Relaxed point defects in Ca3WO6 (R-3)

Each is one defect in a periodic cell, named by the atoms that it adds and removes. Nearby atoms may have rearranged, and its site needn't be the most stable one. Unless it was free, the lattice is the bulk crystal's, which may come from another functional.

One O vacancy (Ca24O47W8), relaxed in r2SCAN:
79
Lattice="0 0 -10.9688 -9.3582 5.4029 -14.6251 0 10.8059 14.6251" pbc="T T T"
O -8.21 6.615 -19.173
O -8.737 9.341 -17.2
Ca -7.851 7.239 -16.929
Ca -5.515 4.893 -16.06
O -7.786 5.192 -15.803
W -9.342 5.407 -14.676
O -3.055 2.499 -13.882
O -5.265 4.222 -13.887
O -7.713 10.58 -13.889
O -8.385 6.632 -13.533
Ca -6.984 8.438 -13.256
W -4.652 2.713 -12.835
W -9.321 10.806 -12.839
Ca -6.995 5.068 -12.475
O -5.618 6.864 -12.117
O -3.658 3.982 -11.773
O -8.709 9.313 -11.774
O -8.327 12.099 -11.793
O -4.028 6.666 -9.856
O -8.752 14.772 -9.882
O -6.168 8.3 -9.833
Ca -3.174 4.542 -9.607
Ca -8.444 8.594 -9.605
Ca -7.883 12.653 -9.62
Ca -5.529 10.289 -8.751
Ca -0.832 2.157 -8.677
Ca -5.98 6.279 -8.682
O -3.109 2.482 -8.492
O -5.236 4.129 -8.535
O -7.792 10.593 -8.501
W -4.659 2.703 -7.368
W -9.327 10.793 -7.359
O -3.037 7.888 -6.572
O -5.261 9.593 -6.58
O -0.627 1.57 -6.475
O -5.627 6.81 -6.545
O -3.711 3.951 -6.241
O -8.368 12.002 -6.202
Ca -2.291 5.754 -5.953
Ca -6.946 13.774 -5.978
W -4.626 8.112 -5.507
Ca -2.372 2.397 -5.112
Ca -6.999 10.449 -5.093
O -5.605 12.273 -4.856
O -0.931 4.185 -4.835
O -8.595 14.723 -4.559
O -4.018 6.614 -4.451
O -6.245 8.321 -4.459
O -3.652 9.402 -4.475
O -4.1 12.076 -2.575
O -6.191 13.733 -2.568
O -1.501 5.603 -2.548
Ca -3.77 5.92 -2.279
Ca -3.236 9.942 -2.295
Ca -8.442 14.034 -2.32
Ca -0.842 7.577 -1.461
Ca -1.418 3.552 -1.433
Ca -6.11 11.664 -1.439
O -0.554 1.434 -1.207
O -3.124 7.877 -1.169
O -5.255 9.534 -1.156
W -4.646 8.102 -0.025
O -0.953 4.123 0.739
O -0.561 6.913 0.725
O -5.648 12.243 0.735
O -3.698 9.33 1.114
Ca -2.332 11.153 1.358
Ca -2.298 7.776 2.218
O -0.918 9.595 2.443
O -1.562 5.634 2.842
O -6.28 13.761 2.832
O -4.059 12.017 2.85
O -1.506 11.018 4.755
Ca -3.773 11.319 5.014
Ca -1.39 8.984 5.954
O -0.549 6.845 6.145
O -1.035 9.471 8.143
W -0.066 10.82 9.245
O -1.776 11.05 10.116
